Relaxed structures from a DFT study of SiHOC(CF3)(CHC(CF3)(O)) adsorbed on Ru(0001)

They can include metastable forms and reference structures, such as a clean host or a free molecule. Learned potentials proposed many of the starting structures, and made any amorphous part.

A slab (C5F6H2O2Ru100Si), relaxed in rev-vdW-DF2 with the first 50 atoms held:
116
Lattice="13.5531 0 0 -6.7765 11.7373 0 0 0 25" pbc="T T F"
Ru 0 1.565 6
Ru 2.711 1.565 6
Ru 5.421 1.565 6
Ru 8.132 1.565 6
Ru 10.842 1.565 6
Ru -1.355 3.912 6
Ru 1.355 3.912 6
Ru 4.066 3.912 6
Ru 6.777 3.912 6
Ru 9.487 3.912 6
Ru -2.711 6.26 6
Ru 0 6.26 6
Ru 2.711 6.26 6
Ru 5.421 6.26 6
Ru 8.132 6.26 6
Ru -4.066 8.607 6
Ru -1.355 8.607 6
Ru 1.355 8.607 6
Ru 4.066 8.607 6
Ru 6.776 8.607 6
Ru -5.421 10.955 6
Ru -2.711 10.955 6
Ru 0 10.955 6
Ru 2.711 10.955 6
Ru 5.421 10.955 6
Ru 1.355 0.782 8.138
Ru 4.066 0.782 8.138
Ru 6.777 0.782 8.138
Ru 9.487 0.782 8.138
Ru 12.198 0.782 8.138
Ru 0 3.13 8.138
Ru 2.711 3.13 8.138
Ru 5.421 3.13 8.138
Ru 8.132 3.13 8.138
Ru 10.843 3.13 8.138
Ru -1.355 5.477 8.138
Ru 1.355 5.477 8.138
Ru 4.066 5.477 8.138
Ru 6.777 5.477 8.138
Ru 9.487 5.477 8.138
Ru -2.711 7.825 8.138
Ru 0 7.825 8.138
Ru 2.711 7.825 8.138
Ru 5.421 7.825 8.138
Ru 8.132 7.825 8.138
Ru -4.066 10.172 8.138
Ru -1.355 10.172 8.138
Ru 1.355 10.172 8.138
Ru 4.066 10.172 8.138
Ru 6.777 10.172 8.138
Ru 1.342 3.919 10.241
Ru 4.062 3.908 10.239
Ru 1.337 8.617 10.243
Ru -0.001 1.562 10.27
Ru 2.716 1.556 10.265
Ru 5.429 1.571 10.286
Ru 8.133 1.565 10.276
Ru 10.841 1.567 10.273
Ru -1.363 3.913 10.275
Ru 6.768 3.905 10.289
Ru 9.484 3.912 10.274
Ru 2.713 6.25 10.291
Ru -2.706 6.26 10.286
Ru 0.013 6.264 10.291
Ru 5.415 6.268 10.284
Ru 8.141 6.261 10.277
Ru -4.062 8.608 10.276
Ru -1.36 8.611 10.281
Ru 4.074 8.614 10.259
Ru 6.783 8.61 10.268
Ru -2.709 10.948 10.285
Ru -5.423 10.952 10.277
Ru -0.002 10.965 10.279
Ru 2.709 10.959 10.271
Ru 5.421 10.961 10.274
Ru 4.075 0.747 12.334
Ru 1.346 0.758 12.329
Ru 6.792 0.786 12.341
Ru 9.494 0.782 12.341
Ru 12.203 0.786 12.337
Ru -0.035 3.105 12.319
Ru 8.137 3.13 12.342
Ru 10.831 3.125 12.334
Ru -1.368 5.478 12.344
Ru 6.829 5.5 12.332
Ru 9.493 5.473 12.341
Ru -2.707 7.832 12.338
Ru 0 7.848 12.34
Ru 5.46 7.834 12.349
Ru 8.137 7.827 12.338
Ru 2.718 7.89 12.325
Ru -4.066 10.168 12.341
Ru -1.345 10.171 12.342
Ru 1.355 10.185 12.334
Ru 4.073 10.189 12.337
Ru 6.771 10.175 12.337
Ru 2.673 3.086 12.352
Ru 5.411 3.165 12.387
Ru 1.355 5.49 12.451
Ru 4.139 5.481 12.451
O 4.413 4.157 14.158
Si 3.69 7.119 14.298
C 3.244 3.433 14.352
C 1.918 4.055 14.396
C 1.618 5.475 14.608
H 1.137 3.368 14.744
F 4.434 1.429 14.975
F -0.732 5.027 14.984
O 2.623 6.224 15.23
C 3.447 2.3 15.355
C 0.355 5.748 15.423
F 0.008 7.056 15.381
H 4.608 7.617 15.37
F 2.324 1.562 15.531
F 3.811 2.788 16.559
F 0.518 5.418 16.722

A slab (C5F6H2O2Ru100Si), relaxed in rev-vdW-DF2 with the first 50 atoms held:
116
Lattice="13.5531 0 0 -6.7765 11.7373 0 0 0 25" pbc="T T F"
Ru 0 1.565 6
Ru 2.711 1.565 6
Ru 5.421 1.565 6
Ru 8.132 1.565 6
Ru 10.842 1.565 6
Ru -1.355 3.912 6
Ru 1.355 3.912 6
Ru 4.066 3.912 6
Ru 6.777 3.912 6
Ru 9.487 3.912 6
Ru -2.711 6.26 6
Ru 0 6.26 6
Ru 2.711 6.26 6
Ru 5.421 6.26 6
Ru 8.132 6.26 6
Ru -4.066 8.607 6
Ru -1.355 8.607 6
Ru 1.355 8.607 6
Ru 4.066 8.607 6
Ru 6.776 8.607 6
Ru -5.421 10.955 6
Ru -2.711 10.955 6
Ru 0 10.955 6
Ru 2.711 10.955 6
Ru 5.421 10.955 6
Ru 1.355 0.782 8.138
Ru 4.066 0.782 8.138
Ru 6.777 0.782 8.138
Ru 9.487 0.782 8.138
Ru 12.198 0.782 8.138
Ru 0 3.13 8.138
Ru 2.711 3.13 8.138
Ru 5.421 3.13 8.138
Ru 8.132 3.13 8.138
Ru 10.843 3.13 8.138
Ru -1.355 5.477 8.138
Ru 1.355 5.477 8.138
Ru 4.066 5.477 8.138
Ru 6.777 5.477 8.138
Ru 9.487 5.477 8.138
Ru -2.711 7.825 8.138
Ru 0 7.825 8.138
Ru 2.711 7.825 8.138
Ru 5.421 7.825 8.138
Ru 8.132 7.825 8.138
Ru -4.066 10.172 8.138
Ru -1.355 10.172 8.138
Ru 1.355 10.172 8.138
Ru 4.066 10.172 8.138
Ru 6.777 10.172 8.138
Ru 2.695 1.585 10.247
Ru -0.01 1.566 10.271
Ru 5.417 1.572 10.268
Ru 8.136 1.571 10.286
Ru 10.839 1.564 10.282
Ru -1.359 3.911 10.279
Ru 1.348 3.923 10.286
Ru 4.062 3.911 10.264
Ru 6.783 3.917 10.252
Ru 9.49 3.918 10.28
Ru -2.711 6.261 10.281
Ru -0.006 6.255 10.275
Ru 2.71 6.257 10.272
Ru 5.425 6.257 10.265
Ru 8.133 6.264 10.277
Ru -4.065 8.602 10.281
Ru -1.352 8.616 10.269
Ru 1.352 8.604 10.275
Ru 4.069 8.614 10.279
Ru 6.781 8.607 10.274
Ru -2.713 10.941 10.251
Ru 0.006 10.947 10.285
Ru -5.428 10.956 10.272
Ru 2.706 10.951 10.286
Ru 5.421 10.954 10.28
Ru 1.345 0.784 12.332
Ru 3.971 0.773 12.318
Ru 6.775 0.802 12.346
Ru 9.51 0.8 12.339
Ru 12.195 0.786 12.341
Ru -0.003 3.123 12.338
Ru 2.695 3.142 12.344
Ru 10.837 3.128 12.346
Ru 8.155 3.151 12.339
Ru 1.358 5.448 12.332
Ru -1.369 5.457 12.335
Ru 4.079 5.458 12.328
Ru 6.77 5.477 12.339
Ru 9.49 5.486 12.344
Ru -2.728 7.832 12.34
Ru 2.767 7.8 12.324
Ru 5.444 7.82 12.329
Ru 8.139 7.824 12.344
Ru -4.076 10.17 12.334
Ru 4.101 10.185 12.341
Ru 6.783 10.171 12.34
Ru 5.436 3.173 12.384
Ru -0.005 7.814 12.36
Ru -1.36 10.239 12.406
Ru 1.403 10.142 12.478
Si 4.936 1.769 14.236
O 0.323 7.966 14.347
C -0.737 10.855 14.417
O 6.209 0.573 14.488
C 1.104 9.03 14.535
C 0.676 10.384 14.541
F 2.978 7.588 14.909
H 1.329 11.081 15.077
C 2.326 8.7 15.395
F 3.236 9.695 15.467
H 4.533 2.147 15.625
F -1.878 9.109 15.595
C -1.634 10.433 15.588
F -2.838 11.071 15.563
F 1.944 8.399 16.65
F -1.059 10.748 16.783

A slab (C5F6H2O2Ru100Si), relaxed in rev-vdW-DF2 with the first 50 atoms held:
116
Lattice="13.5531 0 0 -6.7765 11.7373 0 0 0 25" pbc="T T F"
Ru 0 1.565 6
Ru 2.711 1.565 6
Ru 5.421 1.565 6
Ru 8.132 1.565 6
Ru 10.842 1.565 6
Ru -1.355 3.912 6
Ru 1.355 3.912 6
Ru 4.066 3.912 6
Ru 6.777 3.912 6
Ru 9.487 3.912 6
Ru -2.711 6.26 6
Ru 0 6.26 6
Ru 2.711 6.26 6
Ru 5.421 6.26 6
Ru 8.132 6.26 6
Ru -4.066 8.607 6
Ru -1.355 8.607 6
Ru 1.355 8.607 6
Ru 4.066 8.607 6
Ru 6.776 8.607 6
Ru -5.421 10.955 6
Ru -2.711 10.955 6
Ru 0 10.955 6
Ru 2.711 10.955 6
Ru 5.421 10.955 6
Ru 1.355 0.782 8.138
Ru 4.066 0.782 8.138
Ru 6.777 0.782 8.138
Ru 9.487 0.782 8.138
Ru 12.198 0.782 8.138
Ru 0 3.13 8.138
Ru 2.711 3.13 8.138
Ru 5.421 3.13 8.138
Ru 8.132 3.13 8.138
Ru 10.843 3.13 8.138
Ru -1.355 5.477 8.138
Ru 1.355 5.477 8.138
Ru 4.066 5.477 8.138
Ru 6.777 5.477 8.138
Ru 9.487 5.477 8.138
Ru -2.711 7.825 8.138
Ru 0 7.825 8.138
Ru 2.711 7.825 8.138
Ru 5.421 7.825 8.138
Ru 8.132 7.825 8.138
Ru -4.066 10.172 8.138
Ru -1.355 10.172 8.138
Ru 1.355 10.172 8.138
Ru 4.066 10.172 8.138
Ru 6.777 10.172 8.138
Ru 5.424 6.268 10.243
Ru 8.136 6.255 10.239
Ru -0.004 1.563 10.274
Ru 2.711 1.567 10.277
Ru 5.418 1.565 10.279
Ru 8.131 1.566 10.283
Ru 10.843 1.568 10.276
Ru -1.357 3.911 10.277
Ru 1.355 3.913 10.276
Ru 4.062 3.898 10.284
Ru 6.771 3.914 10.282
Ru 9.49 3.909 10.284
Ru -2.709 6.257 10.275
Ru -0.001 6.257 10.275
Ru 2.691 6.265 10.27
Ru -4.064 8.619 10.261
Ru -1.346 8.606 10.277
Ru 1.349 8.614 10.284
Ru 4.073 8.612 10.279
Ru 6.774 8.606 10.265
Ru -5.42 10.954 10.27
Ru -2.706 10.96 10.283
Ru 0.004 10.956 10.283
Ru 2.706 10.958 10.28
Ru 5.412 10.96 10.253
Ru 1.352 0.776 12.341
Ru 4.054 0.776 12.34
Ru 6.785 0.76 12.336
Ru 9.494 0.777 12.344
Ru 12.206 0.781 12.341
Ru 0.006 3.128 12.338
Ru 2.688 3.116 12.339
Ru 8.171 3.12 12.339
Ru 10.851 3.122 12.344
Ru -1.361 5.478 12.342
Ru 1.339 5.466 12.332
Ru 4.013 5.47 12.327
Ru 9.512 5.491 12.333
Ru -2.707 7.824 12.334
Ru -0.009 7.822 12.34
Ru 2.679 7.839 12.337
Ru 8.193 7.815 12.341
Ru -4.045 10.183 12.344
Ru -1.354 10.165 12.339
Ru 1.353 10.188 12.344
Ru 4.065 10.192 12.335
Ru 5.431 3.139 12.399
Ru 6.791 5.469 12.392
Ru 5.402 7.824 12.409
Ru 6.775 10.194 12.387
C 5.419 5.985 14.176
O 5.787 3.62 14.338
H 4.357 5.556 14.263
Si 7.542 9.004 14.326
C 6.344 4.854 14.42
C 5.415 7.434 14.533
F 2.994 7.47 14.83
O 6.516 7.975 15.197
F 8.156 3.724 15.435
F 8.319 5.892 15.381
C 4.208 7.883 15.363
C 7.437 4.876 15.495
F 4.143 9.225 15.466
H -5.17 9.515 15.454
F 4.244 7.375 16.61
F 6.888 4.947 16.73

A slab (C5F6H2O2Ru100Si), relaxed in rev-vdW-DF2 with the first 50 atoms held:
116
Lattice="13.5531 0 0 -6.7765 11.7373 0 0 0 25" pbc="T T F"
Ru 0 1.565 6
Ru 2.711 1.565 6
Ru 5.421 1.565 6
Ru 8.132 1.565 6
Ru 10.842 1.565 6
Ru -1.355 3.912 6
Ru 1.355 3.912 6
Ru 4.066 3.912 6
Ru 6.777 3.912 6
Ru 9.487 3.912 6
Ru -2.711 6.26 6
Ru 0 6.26 6
Ru 2.711 6.26 6
Ru 5.421 6.26 6
Ru 8.132 6.26 6
Ru -4.066 8.607 6
Ru -1.355 8.607 6
Ru 1.355 8.607 6
Ru 4.066 8.607 6
Ru 6.776 8.607 6
Ru -5.421 10.955 6
Ru -2.711 10.955 6
Ru 0 10.955 6
Ru 2.711 10.955 6
Ru 5.421 10.955 6
Ru 1.355 0.782 8.138
Ru 4.066 0.782 8.138
Ru 6.777 0.782 8.138
Ru 9.487 0.782 8.138
Ru 12.198 0.782 8.138
Ru 0 3.13 8.138
Ru 2.711 3.13 8.138
Ru 5.421 3.13 8.138
Ru 8.132 3.13 8.138
Ru 10.843 3.13 8.138
Ru -1.355 5.477 8.138
Ru 1.355 5.477 8.138
Ru 4.066 5.477 8.138
Ru 6.777 5.477 8.138
Ru 9.487 5.477 8.138
Ru -2.711 7.825 8.138
Ru 0 7.825 8.138
Ru 2.711 7.825 8.138
Ru 5.421 7.825 8.138
Ru 8.132 7.825 8.138
Ru -4.066 10.172 8.138
Ru -1.355 10.172 8.138
Ru 1.355 10.172 8.138
Ru 4.066 10.172 8.138
Ru 6.777 10.172 8.138
Ru -1.359 8.595 10.237
Ru 0.006 1.558 10.289
Ru 2.695 1.566 10.286
Ru 5.428 1.56 10.269
Ru 8.136 1.569 10.251
Ru 10.845 1.565 10.281
Ru -1.355 3.91 10.281
Ru 1.341 3.916 10.278
Ru 4.066 3.918 10.278
Ru 6.783 3.917 10.28
Ru 9.486 3.916 10.274
Ru -2.712 6.249 10.274
Ru 0.001 6.26 10.275
Ru 2.71 6.263 10.268
Ru 5.417 6.264 10.274
Ru 8.128 6.262 10.286
Ru -4.059 8.6 10.273
Ru 1.35 8.606 10.276
Ru 4.063 8.604 10.268
Ru 6.771 8.606 10.273
Ru -5.423 10.959 10.281
Ru -2.716 10.966 10.255
Ru -0.005 10.963 10.274
Ru 2.706 10.958 10.278
Ru 5.417 10.962 10.28
Ru 9.488 0.779 12.34
Ru 12.165 0.797 12.343
Ru -0.022 3.146 12.341
Ru 5.462 3.147 12.334
Ru 8.139 3.128 12.333
Ru 10.839 3.133 12.34
Ru 2.683 3.184 12.325
Ru -1.353 5.471 12.34
Ru 1.344 5.502 12.334
Ru 4.067 5.503 12.325
Ru 6.774 5.494 12.339
Ru 9.489 5.473 12.34
Ru -2.695 7.806 12.327
Ru -0.003 7.828 12.336
Ru 2.707 7.83 12.34
Ru 5.411 7.812 12.333
Ru 8.135 7.793 12.328
Ru -4.065 10.148 12.349
Ru -1.352 10.149 12.337
Ru 1.368 10.163 12.344
Ru 4.041 10.167 12.331
Ru 6.723 10.161 12.331
Ru 6.792 0.775 12.394
Ru 4.059 0.869 12.379
Ru 1.345 0.754 12.52
O -4.415 10.24 14.334
Si -0.902 11.336 14.345
C 3.726 1.146 14.505
C -5.114 11.361 14.54
C 2.247 0.919 14.577
F 3.131 3.469 14.798
F 5.273 2.97 14.917
F 6.467 10.069 14.933
H 1.652 1.68 15.091
O 4.555 0.223 15.198
C 4.022 2.482 15.189
C -6.34 11.12 15.417
F 13.165 0.45 15.513
H -0.091 10.819 15.493
F 3.924 2.412 16.525
F -5.966 10.777 16.665
